Relaxed structures from a DFT study of an adlayer of OH on Si-terminated tetragonal WSi2(112)

They can include metastable forms and reference structures, such as a clean host or a free molecule. Learned potentials proposed many of the starting structures, and made any amorphous part.

A slab (H15O15Si60W24), relaxed in rev-vdW-DF2 with the first 48 atoms held:
114
Lattice="12.8777 0 0 -3.2607 9.6582 0 0 0 25" pbc="T T F"
Si 3.079 3.092 6
Si 9.518 3.092 6
Si -0.154 6.311 6
Si 6.285 6.311 6
Si 3.051 9.531 6
Si 9.49 9.531 6
Si 5.51 2.3 6.67
Si 11.949 2.3 6.67
Si 2.276 5.519 6.67
Si 8.715 5.519 6.67
Si -0.957 8.739 6.67
Si 5.482 8.739 6.67
W 1.479 1.485 7.322
W 7.918 1.485 7.322
W 4.685 4.705 7.322
W 11.124 4.705 7.322
W 1.451 7.924 7.322
W 7.89 7.924 7.322
Si 3.887 0.671 7.973
Si 10.326 0.671 7.973
Si 0.654 3.89 7.973
Si 7.093 3.89 7.973
Si 3.86 7.109 7.973
Si 10.299 7.109 7.973
Si 3.085 3.098 8.643
Si 9.524 3.098 8.643
Si -0.148 6.317 8.643
Si 6.29 6.317 8.643
Si 3.057 9.537 8.643
Si 9.496 9.537 8.643
W 5.493 2.283 9.294
W 11.932 2.283 9.294
W 2.26 5.503 9.294
W 8.699 5.503 9.294
W -0.973 8.722 9.294
W 5.465 8.722 9.294
Si 1.462 1.468 9.946
Si 7.901 1.468 9.946
Si 4.668 4.688 9.946
Si 11.107 4.688 9.946
Si 1.435 7.907 9.946
Si 7.874 7.907 9.946
Si 3.893 0.676 10.616
Si 10.332 0.676 10.616
Si 0.66 3.896 10.616
Si 7.099 3.896 10.616
Si 3.866 7.115 10.616
Si 10.304 7.115 10.616
W 3.074 3.076 11.223
W -0.174 6.31 11.239
W 6.249 6.312 11.245
W 3.039 9.512 11.239
W 9.536 3.085 11.297
W 9.491 9.527 11.266
Si 5.521 2.225 11.916
Si -0.999 8.739 11.906
Si 11.939 2.274 11.96
Si 2.263 5.501 11.983
Si 8.703 5.516 11.991
Si 5.417 8.723 12.065
Si 1.513 1.487 12.53
Si 7.896 1.455 12.532
Si 11.14 4.736 12.627
Si 1.445 7.894 12.596
Si 4.635 4.715 12.731
Si 7.84 7.897 12.687
W 7.09 3.905 13.123
W 3.898 0.677 13.197
W 10.405 0.737 13.234
W 0.689 3.901 13.161
W 10.319 7.168 13.179
W 3.827 7.134 13.27
Si 3.012 3.026 13.749
Si -0.148 6.233 13.799
Si 6.279 6.318 13.803
Si 9.225 2.816 13.919
Si 9.21 9.215 14.278
Si 5.308 2.711 14.456
Si -0.707 8.515 14.462
Si -0.693 2.318 14.585
Si 2.354 9.074 14.58
H 1.37 1.154 15.034
Si 8.235 4.932 15.112
O 9.391 6.215 15.063
Si 4.982 8.452 15.073
O 6.337 9.471 15.139
O 0.41 0.966 15.234
O 2.853 6.043 15.193
O 7.108 0.207 15.284
Si 1.778 4.675 15.378
O 9.403 3.628 15.486
H 9.098 7.012 15.6
H 7.123 9.074 15.633
H 2.452 6.84 15.671
H 10.359 3.487 15.942
O 8.637 8.586 15.867
H 7.048 0.766 16.089
O 11.683 2.958 16.121
O 1.985 8.334 16.086
O 5.272 2.756 16.161
O -0.76 8.492 16.183
H 1.021 8.276 16.303
H 3.5 3.457 16.438
H -0.615 3.735 16.354
H 5.953 3.381 16.496
O 2.55 3.696 16.512
O 0.55 5.178 16.463
O 7.519 5.049 16.625
O 5.098 7.783 16.603
H 9.09 9.02 16.613
H -0.723 9.391 16.562
H 6.928 5.817 16.734
H 4.438 7.08 16.747
H 0.866 5.168 17.387

A slab (H15O15Si60W24), relaxed in rev-vdW-DF2 with the first 48 atoms held:
114
Lattice="12.8777 0 0 -3.2607 9.6582 0 0 0 25" pbc="T T F"
Si 3.079 3.092 6
Si 9.518 3.092 6
Si -0.154 6.311 6
Si 6.285 6.311 6
Si 3.051 9.531 6
Si 9.49 9.531 6
Si 5.51 2.3 6.67
Si 11.949 2.3 6.67
Si 2.276 5.519 6.67
Si 8.715 5.519 6.67
Si -0.957 8.739 6.67
Si 5.482 8.739 6.67
W 1.479 1.485 7.322
W 7.918 1.485 7.322
W 4.685 4.705 7.322
W 11.124 4.705 7.322
W 1.451 7.924 7.322
W 7.89 7.924 7.322
Si 3.887 0.671 7.973
Si 10.326 0.671 7.973
Si 0.654 3.89 7.973
Si 7.093 3.89 7.973
Si 3.86 7.109 7.973
Si 10.299 7.109 7.973
Si 3.085 3.098 8.643
Si 9.524 3.098 8.643
Si -0.148 6.317 8.643
Si 6.29 6.317 8.643
Si 3.057 9.537 8.643
Si 9.496 9.537 8.643
W 5.493 2.283 9.294
W 11.932 2.283 9.294
W 2.26 5.503 9.294
W 8.699 5.503 9.294
W -0.973 8.722 9.294
W 5.465 8.722 9.294
Si 1.462 1.468 9.946
Si 7.901 1.468 9.946
Si 4.668 4.688 9.946
Si 11.107 4.688 9.946
Si 1.435 7.907 9.946
Si 7.874 7.907 9.946
Si 3.893 0.676 10.616
Si 10.332 0.676 10.616
Si 0.66 3.896 10.616
Si 7.099 3.896 10.616
Si 3.866 7.115 10.616
Si 10.304 7.115 10.616
W 3.072 3.075 11.228
W 9.525 3.075 11.239
W -0.173 6.313 11.236
W 3.04 9.515 11.242
W 6.256 6.308 11.292
W 9.485 9.529 11.264
Si 5.503 2.231 11.899
Si -1.001 8.753 11.918
Si 11.902 2.283 11.97
Si 2.27 5.489 11.986
Si 8.724 5.486 11.993
Si 5.416 8.72 12.062
Si 1.503 1.506 12.528
Si 7.933 1.468 12.498
Si 11.111 4.73 12.611
Si 1.444 7.907 12.608
Si 7.872 7.926 12.636
Si 4.603 4.67 12.769
W 0.654 3.911 13.142
W 7.128 3.862 13.112
W 3.903 0.699 13.215
W 10.397 0.736 13.237
W 10.318 7.181 13.171
W 3.823 7.137 13.292
Si -0.182 6.253 13.762
Si 6.227 6.362 13.832
Si 2.908 2.955 13.93
Si 9.021 2.644 14.233
Si 9.215 9.21 14.293
Si 5.312 2.733 14.419
Si -0.701 8.512 14.508
Si -0.749 2.328 14.594
Si 2.406 9.161 14.574
Si 7.97 5.258 14.946
H 1.365 1.091 15.138
O 9.416 6.187 15.057
Si 4.961 8.478 15.09
O 6.377 9.418 15.125
O 0.384 0.948 15.197
Si 1.628 4.817 15.239
O 2.814 6.084 15.178
O 7.182 0.243 15.316
H 7.158 9 15.616
H 7.519 1.112 15.696
H 2.477 6.867 15.701
H 9.246 6.969 15.665
O 2.629 3.459 15.793
O 8.741 2.425 15.943
O 8.664 8.562 15.879
O 11.541 2.772 16.119
O 5.222 2.922 16.118
O 1.95 8.471 16.119
O -0.837 8.414 16.186
H 3.484 3.496 16.306
H 9.584 2.154 16.372
H 5.921 3.547 16.417
O 7.591 4.908 16.542
H -0.782 3.447 16.563
H 0.021 8.67 16.588
H 9.086 9.048 16.613
O 0.807 5.092 16.677
H 0.217 5.868 16.676
O 4.887 7.897 16.661
H 8.051 4.069 16.778
H 5.028 6.94 16.753
H 2.653 8.598 16.788

A slab (H15O15Si60W24), relaxed in rev-vdW-DF2 with the first 48 atoms held:
114
Lattice="12.8777 0 0 -3.2607 9.6582 0 0 0 25" pbc="T T F"
Si 3.079 3.092 6
Si 9.518 3.092 6
Si -0.154 6.311 6
Si 6.285 6.311 6
Si 3.051 9.531 6
Si 9.49 9.531 6
Si 5.51 2.3 6.67
Si 11.949 2.3 6.67
Si 2.276 5.519 6.67
Si 8.715 5.519 6.67
Si -0.957 8.739 6.67
Si 5.482 8.739 6.67
W 1.479 1.485 7.322
W 7.918 1.485 7.322
W 4.685 4.705 7.322
W 11.124 4.705 7.322
W 1.451 7.924 7.322
W 7.89 7.924 7.322
Si 3.887 0.671 7.973
Si 10.326 0.671 7.973
Si 0.654 3.89 7.973
Si 7.093 3.89 7.973
Si 3.86 7.109 7.973
Si 10.299 7.109 7.973
Si 3.085 3.098 8.643
Si 9.524 3.098 8.643
Si -0.148 6.317 8.643
Si 6.29 6.317 8.643
Si 3.057 9.537 8.643
Si 9.496 9.537 8.643
W 5.493 2.283 9.294
W 11.932 2.283 9.294
W 2.26 5.503 9.294
W 8.699 5.503 9.294
W -0.973 8.722 9.294
W 5.465 8.722 9.294
Si 1.462 1.468 9.946
Si 7.901 1.468 9.946
Si 4.668 4.688 9.946
Si 11.107 4.688 9.946
Si 1.435 7.907 9.946
Si 7.874 7.907 9.946
Si 3.893 0.676 10.616
Si 10.332 0.676 10.616
Si 0.66 3.896 10.616
Si 7.099 3.896 10.616
Si 3.866 7.115 10.616
Si 10.304 7.115 10.616
W 3.073 3.077 11.224
W -0.174 6.312 11.237
W 3.039 9.514 11.247
W 9.533 3.085 11.296
W 6.247 6.307 11.258
W 9.49 9.526 11.265
Si 5.504 2.233 11.916
Si 11.939 2.269 11.944
Si -1.001 8.747 11.92
Si 2.272 5.496 11.976
Si 8.702 5.521 11.995
Si 5.424 8.72 12.06
Si 1.512 1.498 12.523
Si 7.91 1.459 12.495
Si 11.128 4.74 12.614
Si 1.444 7.903 12.605
Si 7.842 7.893 12.689
Si 4.594 4.685 12.778
W 0.666 3.913 13.131
W 7.103 3.894 13.135
W 3.894 0.698 13.211
W 10.417 0.734 13.224
W 10.322 7.172 13.183
W 3.827 7.141 13.272
Si -0.172 6.256 13.766
Si 6.276 6.319 13.817
Si 9.27 2.83 13.89
Si 2.914 2.964 13.916
Si 9.212 9.208 14.277
Si 5.286 2.773 14.444
Si -0.694 8.509 14.513
Si 2.402 9.151 14.54
Si -0.661 2.303 14.567
H 7.428 1.185 14.949
Si 4.968 8.513 15.046
Si 8.25 4.925 15.094
O 9.372 6.228 15.114
O 6.346 9.499 15.119
O 0.404 0.945 15.22
H 1.389 1.074 15.151
Si 1.649 4.824 15.221
O 2.831 6.089 15.186
O 7.133 0.304 15.31
O 9.501 3.671 15.429
H 9.026 7.047 15.59
H 7.119 9.097 15.633
H 2.485 6.886 15.689
O 2.608 3.461 15.809
H 10.447 3.502 15.899
O 8.62 8.592 15.869
O 11.72 2.898 16.136
O 5.174 2.979 16.139
O 1.986 8.464 16.099
O -0.813 8.407 16.195
H 3.473 3.505 16.309
H -0.519 3.576 16.469
H 5.907 3.554 16.457
O 7.44 4.986 16.572
O 0.781 5.088 16.647
H 0.228 5.893 16.646
O 4.881 7.936 16.617
H 0.044 8.684 16.588
H 9.11 9.008 16.603
H 4.887 6.964 16.665
H 2.683 8.642 16.762
H 7.995 5.045 17.369

A slab (H16O16Si60W24), relaxed in rev-vdW-DF2 with the first 48 atoms held:
116
Lattice="12.8777 0 0 -3.2607 9.6582 0 0 0 25" pbc="T T F"
Si 3.079 3.092 6
Si 9.518 3.092 6
Si -0.154 6.311 6
Si 6.285 6.311 6
Si 3.051 9.531 6
Si 9.49 9.531 6
Si 5.51 2.3 6.67
Si 11.949 2.3 6.67
Si 2.276 5.519 6.67
Si 8.715 5.519 6.67
Si -0.957 8.739 6.67
Si 5.482 8.739 6.67
W 1.479 1.485 7.322
W 7.918 1.485 7.322
W 4.685 4.705 7.322
W 11.124 4.705 7.322
W 1.451 7.924 7.322
W 7.89 7.924 7.322
Si 3.887 0.671 7.973
Si 10.326 0.671 7.973
Si 0.654 3.89 7.973
Si 7.093 3.89 7.973
Si 3.86 7.109 7.973
Si 10.299 7.109 7.973
Si 3.085 3.098 8.643
Si 9.524 3.098 8.643
Si -0.148 6.317 8.643
Si 6.29 6.317 8.643
Si 3.057 9.537 8.643
Si 9.496 9.537 8.643
W 5.493 2.283 9.294
W 11.932 2.283 9.294
W 2.26 5.503 9.294
W 8.699 5.503 9.294
W -0.973 8.722 9.294
W 5.465 8.722 9.294
Si 1.462 1.468 9.946
Si 7.901 1.468 9.946
Si 4.668 4.688 9.946
Si 11.107 4.688 9.946
Si 1.435 7.907 9.946
Si 7.874 7.907 9.946
Si 3.893 0.676 10.616
Si 10.332 0.676 10.616
Si 0.66 3.896 10.616
Si 7.099 3.896 10.616
Si 3.866 7.115 10.616
Si 10.304 7.115 10.616
W 3.064 3.076 11.235
W 9.493 3.089 11.185
W -0.163 6.294 11.245
W 6.274 6.305 11.215
W 9.467 9.498 11.207
W 3.065 9.54 11.29
Si 5.493 8.749 11.921
Si 5.484 2.295 12.032
Si 11.927 2.294 11.954
Si 2.274 5.508 11.958
Si 8.715 5.513 12.002
Si -0.986 8.738 12.014
Si 7.96 1.562 12.555
Si 1.407 7.877 12.661
Si 1.459 1.44 12.762
Si 4.652 4.679 12.753
Si 11.076 4.664 12.77
Si 7.884 7.913 12.779
W 0.662 3.874 13.138
W 10.347 0.724 13.154
W 7.127 3.944 13.209
W 10.341 7.149 13.243
W 3.919 7.189 13.151
W 3.938 0.706 13.258
Si 9.503 3.124 13.748
Si 6.219 6.327 13.72
Si 9.511 9.557 13.75
Si 3.041 3.158 13.762
Si -0.168 6.294 13.759
Si 2.895 9.364 13.853
Si 5.571 8.965 14.602
Si 1.717 5.326 14.829
O -0.219 2.855 15.021
O 7.322 0.281 15.107
O 6.197 2.975 15.069
O 3.065 6.366 15.089
O 9.382 6.215 15.154
O -0.246 9.408 15.175
Si 11.299 1.775 15.31
Si 7.973 5.252 15.325
Si 4.773 2.06 15.353
Si -1.312 8.067 15.383
H 3.74 6.016 15.706
H 6.848 3.058 15.814
H 0 3.412 15.803
H 9.477 6.888 15.884
H 0.463 9.395 15.86
H 6.859 0.415 15.989
O 6.053 8.541 16.18
H 6.709 6.98 16.341
O 11.838 0.558 16.445
H 3.172 3.41 16.44
O 1.338 4.873 16.402
H 6.851 9.07 16.419
O 5.32 0.864 16.517
H 9.764 3.156 16.455
O 8.277 3.97 16.455
O 7.083 6.072 16.485
O -0.363 7.139 16.499
H 9.74 9.076 16.457
O 10.573 2.604 16.57
O 3.948 2.848 16.601
O -2.477 8.334 16.572
H 0.796 5.597 16.798
H 11.751 0.932 17.343
H 5.077 1.154 17.415
H 8.057 4.293 17.351
H -0.821 7.206 17.358

A slab (H16O16Si60W24), relaxed in rev-vdW-DF2 with the first 48 atoms held:
116
Lattice="12.8777 0 0 -3.2607 9.6582 0 0 0 25" pbc="T T F"
Si 3.079 3.092 6
Si 9.518 3.092 6
Si -0.154 6.311 6
Si 6.285 6.311 6
Si 3.051 9.531 6
Si 9.49 9.531 6
Si 5.51 2.3 6.67
Si 11.949 2.3 6.67
Si 2.276 5.519 6.67
Si 8.715 5.519 6.67
Si -0.957 8.739 6.67
Si 5.482 8.739 6.67
W 1.479 1.485 7.322
W 7.918 1.485 7.322
W 4.685 4.705 7.322
W 11.124 4.705 7.322
W 1.451 7.924 7.322
W 7.89 7.924 7.322
Si 3.887 0.671 7.973
Si 10.326 0.671 7.973
Si 0.654 3.89 7.973
Si 7.093 3.89 7.973
Si 3.86 7.109 7.973
Si 10.299 7.109 7.973
Si 3.085 3.098 8.643
Si 9.524 3.098 8.643
Si -0.148 6.317 8.643
Si 6.29 6.317 8.643
Si 3.057 9.537 8.643
Si 9.496 9.537 8.643
W 5.493 2.283 9.294
W 11.932 2.283 9.294
W 2.26 5.503 9.294
W 8.699 5.503 9.294
W -0.973 8.722 9.294
W 5.465 8.722 9.294
Si 1.462 1.468 9.946
Si 7.901 1.468 9.946
Si 4.668 4.688 9.946
Si 11.107 4.688 9.946
Si 1.435 7.907 9.946
Si 7.874 7.907 9.946
Si 3.893 0.676 10.616
Si 10.332 0.676 10.616
Si 0.66 3.896 10.616
Si 7.099 3.896 10.616
Si 3.866 7.115 10.616
Si 10.304 7.115 10.616
W 3.059 3.065 11.222
W 9.505 3.079 11.229
W 9.458 9.516 11.219
W -0.154 6.304 11.298
W 6.275 6.304 11.281
W 3.056 9.533 11.298
Si 8.694 5.517 11.876
Si 5.5 2.296 11.976
Si 11.954 2.261 11.999
Si 2.258 5.454 12.011
Si -0.99 8.749 11.982
Si 5.468 8.713 12.025
Si 1.432 7.901 12.526
Si 7.948 1.508 12.552
Si 1.445 1.459 12.748
Si 11.068 4.61 12.664
Si 4.661 4.686 12.73
Si 7.886 7.951 12.693
W 10.298 7.129 13.129
W 3.941 0.695 13.187
W 10.358 0.733 13.23
W 7.131 3.904 13.191
W 3.851 7.132 13.183
W 0.674 3.923 13.263
Si 3.145 3.073 13.729
Si 9.458 3.05 13.762
Si 6.433 6.217 13.827
Si 9.496 9.559 13.778
Si -0.366 6.113 13.853
Si 2.862 9.277 13.867
Si 9.063 5.398 14.491
Si 5.324 1.909 14.944
O 6.275 3.225 15.012
Si 5.366 7.911 14.964
O -0.413 9.594 15.018
O 2.913 6.218 15.101
Si -1.446 8.205 15.076
O -0.196 2.922 15.174
O 6.135 9.432 15.155
O 6.653 0.648 15.282
Si 2.062 4.747 15.328
O -0.056 7.084 15.329
H 7.604 0.887 15.41
Si 11.333 1.864 15.354
H 3.224 0.265 15.864
H -0.182 3.598 15.893
H 3.424 6.573 15.874
H 6.835 9.447 15.864
H 0.26 6.468 16.102
O 9.16 5.199 16.174
O 4.505 1.734 16.435
H 10.044 3.551 16.422
H 6.006 4.447 16.356
O 11.699 0.566 16.457
H 3.38 3.124 16.452
O 0.825 5.166 16.541
O 4.989 7.469 16.52
O 10.461 2.668 16.551
O 2.944 4 16.576
H 9.549 5.982 16.612
O -2.064 8.227 16.625
H -2.848 8.812 16.695
H 5.337 6.548 16.787
H 4.641 4.662 17.044
O 5.575 4.974 17.08
H 5.069 1.748 17.229
H 11.502 0.87 17.366
H 1.173 4.995 17.436

A slab (H16O16Si60W24), relaxed in rev-vdW-DF2 with the first 48 atoms held:
116
Lattice="12.8777 0 0 -3.2607 9.6582 0 0 0 25" pbc="T T F"
Si 3.079 3.092 6
Si 9.518 3.092 6
Si -0.154 6.311 6
Si 6.285 6.311 6
Si 3.051 9.531 6
Si 9.49 9.531 6
Si 5.51 2.3 6.67
Si 11.949 2.3 6.67
Si 2.276 5.519 6.67
Si 8.715 5.519 6.67
Si -0.957 8.739 6.67
Si 5.482 8.739 6.67
W 1.479 1.485 7.322
W 7.918 1.485 7.322
W 4.685 4.705 7.322
W 11.124 4.705 7.322
W 1.451 7.924 7.322
W 7.89 7.924 7.322
Si 3.887 0.671 7.973
Si 10.326 0.671 7.973
Si 0.654 3.89 7.973
Si 7.093 3.89 7.973
Si 3.86 7.109 7.973
Si 10.299 7.109 7.973
Si 3.085 3.098 8.643
Si 9.524 3.098 8.643
Si -0.148 6.317 8.643
Si 6.29 6.317 8.643
Si 3.057 9.537 8.643
Si 9.496 9.537 8.643
W 5.493 2.283 9.294
W 11.932 2.283 9.294
W 2.26 5.503 9.294
W 8.699 5.503 9.294
W -0.973 8.722 9.294
W 5.465 8.722 9.294
Si 1.462 1.468 9.946
Si 7.901 1.468 9.946
Si 4.668 4.688 9.946
Si 11.107 4.688 9.946
Si 1.435 7.907 9.946
Si 7.874 7.907 9.946
Si 3.893 0.676 10.616
Si 10.332 0.676 10.616
Si 0.66 3.896 10.616
Si 7.099 3.896 10.616
Si 3.866 7.115 10.616
Si 10.304 7.115 10.616
W 9.471 9.508 11.216
W 3.072 3.092 11.255
W 9.524 3.079 11.273
W -0.18 6.314 11.267
W 6.26 6.315 11.262
W 3.065 9.518 11.284
Si 5.495 2.297 11.993
Si 11.969 2.29 11.985
Si 2.256 5.49 12.009
Si 8.698 5.483 12.003
Si -0.95 8.748 11.954
Si 5.501 8.729 12.003
Si 7.943 1.453 12.668
Si 4.687 4.72 12.665
Si 11.149 4.72 12.651
Si 1.423 7.894 12.682
Si 7.892 7.938 12.687
Si 1.45 1.46 12.755
W 3.916 0.692 13.114
W 7.122 3.874 13.141
W 10.332 7.145 13.129
W 10.413 0.744 13.236
W 0.677 3.895 13.16
W 3.886 7.164 13.172
Si 9.582 9.504 13.73
Si 3.115 2.988 13.79
Si 9.5 3.069 13.807
Si 6.495 6.194 13.821
Si 2.993 9.487 13.824
Si -0.018 6.232 13.872
Si 5.464 8.031 14.846
Si -1.035 8.22 14.801
O -0.124 3.062 15.141
O 2.994 6.283 15.11
O 9.48 6.348 15.073
O -0.112 9.609 15.074
O 6.414 3.099 15.164
O 6.311 9.466 15.156
Si 11.77 1.617 15.315
Si 6.5 1.436 15.478
Si 3.141 4.614 15.451
Si 9.703 4.709 15.471
H 5.641 3.638 15.567
H -0.632 3.825 15.552
H 9.015 0.462 15.698
H 3.762 0.138 15.831
H 9.864 6.956 15.767
H 3.292 6.854 15.857
H 7.7 4.17 16.229
H 1.323 3.673 16.302
O 4.623 4.577 16.293
O -0.175 0.622 16.388
O 11.133 4.778 16.401
O 5.017 7.546 16.432
O -1.665 7.934 16.369
O 5.234 1.043 16.523
O 7.873 1.317 16.463
O 10.649 2.111 16.516
H 5.001 5.465 16.477
H 8.393 2.132 16.65
O 2.078 4.199 16.641
O 8.575 4.335 16.641
H -1.444 5.673 16.652
H -2.155 8.745 16.653
H 10.964 2.796 17.134
H 5.303 8.121 17.162
H 12.267 0.642 17.26
H 5.317 1.344 17.445

A slab (H16O16Si60W24), relaxed in rev-vdW-DF2 with the first 48 atoms held:
116
Lattice="12.8777 0 0 -3.2607 9.6582 0 0 0 25" pbc="T T F"
Si 3.079 3.092 6
Si 9.518 3.092 6
Si -0.154 6.311 6
Si 6.285 6.311 6
Si 3.051 9.531 6
Si 9.49 9.531 6
Si 5.51 2.3 6.67
Si 11.949 2.3 6.67
Si 2.276 5.519 6.67
Si 8.715 5.519 6.67
Si -0.957 8.739 6.67
Si 5.482 8.739 6.67
W 1.479 1.485 7.322
W 7.918 1.485 7.322
W 4.685 4.705 7.322
W 11.124 4.705 7.322
W 1.451 7.924 7.322
W 7.89 7.924 7.322
Si 3.887 0.671 7.973
Si 10.326 0.671 7.973
Si 0.654 3.89 7.973
Si 7.093 3.89 7.973
Si 3.86 7.109 7.973
Si 10.299 7.109 7.973
Si 3.085 3.098 8.643
Si 9.524 3.098 8.643
Si -0.148 6.317 8.643
Si 6.29 6.317 8.643
Si 3.057 9.537 8.643
Si 9.496 9.537 8.643
W 5.493 2.283 9.294
W 11.932 2.283 9.294
W 2.26 5.503 9.294
W 8.699 5.503 9.294
W -0.973 8.722 9.294
W 5.465 8.722 9.294
Si 1.462 1.468 9.946
Si 7.901 1.468 9.946
Si 4.668 4.688 9.946
Si 11.107 4.688 9.946
Si 1.435 7.907 9.946
Si 7.874 7.907 9.946
Si 3.893 0.676 10.616
Si 10.332 0.676 10.616
Si 0.66 3.896 10.616
Si 7.099 3.896 10.616
Si 3.866 7.115 10.616
Si 10.304 7.115 10.616
W 9.469 9.506 11.212
W 3.066 3.088 11.262
W 9.524 3.079 11.276
W -0.18 6.316 11.259
W 6.259 6.315 11.256
W 3.066 9.518 11.288
Si 5.494 2.294 11.998
Si 11.972 2.29 11.978
Si 2.261 5.492 11.997
Si 8.696 5.485 11.994
Si 5.5 8.738 12.003
Si -0.955 8.751 11.961
Si 11.138 4.712 12.639
Si 7.944 1.458 12.67
Si 4.677 4.708 12.664
Si 1.431 7.913 12.657
Si 7.883 7.932 12.674
Si 1.438 1.452 12.762
W 3.908 0.692 13.116
W 0.675 3.899 13.147
W 7.116 3.877 13.138
W 10.421 0.745 13.233
W 10.344 7.148 13.155
W 3.897 7.165 13.184
Si 9.553 9.48 13.734
Si 3.11 2.985 13.81
Si 9.493 3.068 13.823
Si -0.04 6.218 13.819
Si 6.42 6.198 13.796
Si 2.992 9.503 13.835
H 8.42 6.502 14.941
Si 5.403 8.039 14.915
Si -0.993 8.118 14.877
H 1.993 6.528 15.02
O -0.161 3.183 15.103
O 2.954 6.284 15.085
O 9.396 6.327 15.057
O 6.305 9.46 15.128
O -0.159 9.591 15.088
O 6.405 3.117 15.165
Si 11.829 1.688 15.283
Si 6.497 1.453 15.496
H -0.683 3.931 15.548
Si 3.142 4.629 15.461
Si 9.709 4.704 15.497
H 5.652 3.68 15.569
H 9.077 0.472 15.704
H 3.751 0.095 15.821
H 0.996 1.004 16.012
H 7.706 4.131 16.235
O 4.629 4.673 16.25
O 0.072 0.856 16.288
H 1.276 3.768 16.307
O 11.149 4.897 16.325
O 5.227 1.063 16.533
O 7.872 1.344 16.468
O 10.707 2.012 16.5
H 4.914 5.585 16.503
H -1.503 5.847 16.51
O 5.167 7.514 16.502
O -1.285 7.675 16.485
O 2.067 4.237 16.645
H 8.367 2.169 16.677
O 8.575 4.315 16.653
H -2.051 8.126 16.889
H 5.68 7.981 17.184
H 11.114 2.05 17.385
H 5.389 1.208 17.482

A slab (H18O18Si60W24), relaxed in rev-vdW-DF2 with the first 48 atoms held:
120
Lattice="12.8777 0 0 -3.2607 9.6582 0 0 0 25" pbc="T T F"
Si 3.079 3.092 6
Si 9.518 3.092 6
Si -0.154 6.311 6
Si 6.285 6.311 6
Si 3.051 9.531 6
Si 9.49 9.531 6
Si 5.51 2.3 6.67
Si 11.949 2.3 6.67
Si 2.276 5.519 6.67
Si 8.715 5.519 6.67
Si -0.957 8.739 6.67
Si 5.482 8.739 6.67
W 1.479 1.485 7.322
W 7.918 1.485 7.322
W 4.685 4.705 7.322
W 11.124 4.705 7.322
W 1.451 7.924 7.322
W 7.89 7.924 7.322
Si 3.887 0.671 7.973
Si 10.326 0.671 7.973
Si 0.654 3.89 7.973
Si 7.093 3.89 7.973
Si 3.86 7.109 7.973
Si 10.299 7.109 7.973
Si 3.085 3.098 8.643
Si 9.524 3.098 8.643
Si -0.148 6.317 8.643
Si 6.29 6.317 8.643
Si 3.057 9.537 8.643
Si 9.496 9.537 8.643
W 5.493 2.283 9.294
W 11.932 2.283 9.294
W 2.26 5.503 9.294
W 8.699 5.503 9.294
W -0.973 8.722 9.294
W 5.465 8.722 9.294
Si 1.462 1.468 9.946
Si 7.901 1.468 9.946
Si 4.668 4.688 9.946
Si 11.107 4.688 9.946
Si 1.435 7.907 9.946
Si 7.874 7.907 9.946
Si 3.893 0.676 10.616
Si 10.332 0.676 10.616
Si 0.66 3.896 10.616
Si 7.099 3.896 10.616
Si 3.866 7.115 10.616
Si 10.304 7.115 10.616
W 3.074 3.069 11.216
W 6.279 6.287 11.221
W 9.483 9.508 11.221
W 9.501 3.095 11.274
W -0.17 6.316 11.28
W 3.035 9.532 11.275
Si 5.505 2.315 12.01
Si 11.926 2.279 11.989
Si 2.257 5.499 11.988
Si 8.713 5.536 12.016
Si 5.462 8.718 11.989
Si -0.963 8.752 12.019
Si 1.462 1.461 12.674
Si 7.889 1.504 12.651
Si 4.674 4.672 12.694
Si 11.096 4.733 12.657
Si 1.425 7.948 12.652
Si 7.876 7.896 12.699
W 10.314 0.692 13.13
W 0.641 3.912 13.123
W 3.853 7.122 13.127
W 3.94 0.757 13.231
W 7.162 3.968 13.235
W 10.363 7.193 13.246
Si 2.907 3.147 13.731
Si 6.142 6.366 13.737
Si 9.329 9.576 13.741
Si 9.499 3.056 13.819
Si -0.173 6.274 13.837
Si 3.008 9.487 13.821
O 6.344 2.986 15.098
O -0.074 3.174 15.104
O 9.482 6.244 15.123
O 3.13 6.336 15.111
O -0.195 9.464 15.068
O 6.298 9.64 15.121
Si 4.797 2.25 15.269
Si 7.998 5.371 15.339
Si -1.657 8.596 15.339
Si 11.166 3.095 15.475
Si 1.484 6.321 15.511
Si 4.665 9.471 15.475
H 7.064 2.6 15.654
H 10.226 5.908 15.679
H 10.085 0.546 15.783
H 0.454 3.761 15.757
H 3.671 6.909 15.754
H 0.411 9.608 15.837
H 3.706 4.184 15.961
H 0.172 0.614 16.123
H 6.519 7.001 16.159
O 4.039 3.341 16.321
O 11.014 1.676 16.424
O 1.292 4.893 16.427
O 4.595 8.04 16.416
O -2.503 9.562 16.444
O 7.137 6.307 16.451
O 7.671 0.989 16.639
O 4.973 1.112 16.573
O 8.414 4.252 16.593
O 11.021 4.299 16.622
O -1.221 7.507 16.601
O 1.436 7.498 16.681
H 6.703 1.006 16.869
H 10.059 4.326 16.893
H 0.483 7.643 16.914
H 4.349 8.214 17.343
H 4.563 1.519 17.361
H 10.896 1.861 17.372
H 7.875 4.481 17.372
H 1.085 5.068 17.361
H -1.759 7.725 17.384
